Relaxed structures: In0.5625Ga0.4375As/AlAs0.5Sb0.5 on In0.625Al0.375As(001)

Each layer is strained to the substrate's lattice, and an alloy is one quasirandom cell.

A superlattice of the two layers (Al24As38Ga11In13Sb10), relaxed in r2SCAN:
96
Lattice="8.3835 0 0 0 8.3835 0 0 0 35.2479" pbc="T T T"
In 8.369 4.199 0.628
Ga 4.213 4.137 0.707
In 8.337 8.374 0.728
In 4.236 0.059 0.795
As 2.174 4.248 2.105
As 6.217 4.168 2.18
As 2.078 8.299 2.279
As 6.304 0.016 2.397
Ga 2.112 6.218 3.604
Ga 6.272 6.22 3.625
In 2.089 2.141 3.689
Ga 6.288 2.16 3.677
As 0 6.171 4.979
As 4.191 6.185 4.998
As 4.301 2.189 5.127
As 8.269 2.196 5.138
Ga 4.225 4.228 6.512
Ga 8.349 4.232 6.518
In 4.229 8.339 6.528
In 8.339 8.33 6.54
As 2.099 4.199 7.828
As 6.283 4.299 7.947
As 2.106 0.003 8.039
As 6.268 8.274 8.16
In 2.119 2.17 9.511
In 6.269 2.158 9.524
In 2.117 6.224 9.508
Ga 6.269 6.222 9.515
As 8.279 6.25 10.93
As 4.298 6.161 11.015
As 0.007 2.116 11.053
As 4.189 2.219 11.141
In 4.217 8.341 12.516
In 8.35 8.335 12.528
Ga 4.231 4.233 12.578
In 8.345 4.226 12.587
As 2.195 4.313 13.998
As 6.188 4.199 14.117
As 2.098 8.26 14.056
As 6.276 8.379 14.134
In 2.128 2.111 15.455
Ga 6.249 2.086 15.479
Ga 2.116 6.271 15.508
Ga 6.266 6.299 15.496
As 8.281 2.095 16.886
As 4.207 6.304 16.915
As 8.368 6.285 16.867
As 4.29 2.082 16.978
Al 8.278 4.183 18.212
Al 8.358 0.012 18.251
Al 4.304 4.208 18.264
Al 4.213 8.371 18.324
As 2.068 0.022 19.644
Sb 2.08 4.181 19.706
As 6.312 4.192 19.704
As 6.312 8.38 19.677
Al 6.373 6.297 21.041
Al 6.302 2.081 21.076
Al 1.991 6.421 21.119
Al 2.087 1.975 21.18
As 4.229 2.043 22.501
As 8.351 2.059 22.509
As 8.346 6.333 22.53
Sb 4.21 6.321 22.574
Al 8.376 4.188 23.836
Al 8.283 0.015 23.95
Al 4.193 4.047 23.953
Al 4.31 0.128 24.07
Sb 2.066 0.043 25.5
As 6.337 0.055 25.483
Sb 2.052 4.144 25.497
Sb 6.326 4.162 25.499
Al 6.299 6.424 26.913
Al 6.404 1.984 27.035
Al 2.096 6.288 27.038
Al 1.96 2.089 27.161
As 8.331 2.043 28.592
Sb 4.223 2.063 28.56
Sb 4.241 6.334 28.574
Sb 8.344 6.326 28.587
Al 8.261 4.07 30.001
Al 8.376 0.11 30.15
Al 4.335 4.188 30.107
Al 4.195 0.019 30.225
Sb 2.071 4.164 31.497
As 6.303 0.047 31.567
As 2.079 0.056 31.569
As 6.335 4.146 31.551
Al 6.392 6.288 32.851
Al 1.986 6.385 32.944
Al 6.278 2.098 33.01
Al 2.118 2.031 33.077
As 8.348 6.323 34.324
As 8.372 2.061 34.353
As 4.213 2.158 34.448
Sb 4.222 6.23 34.369
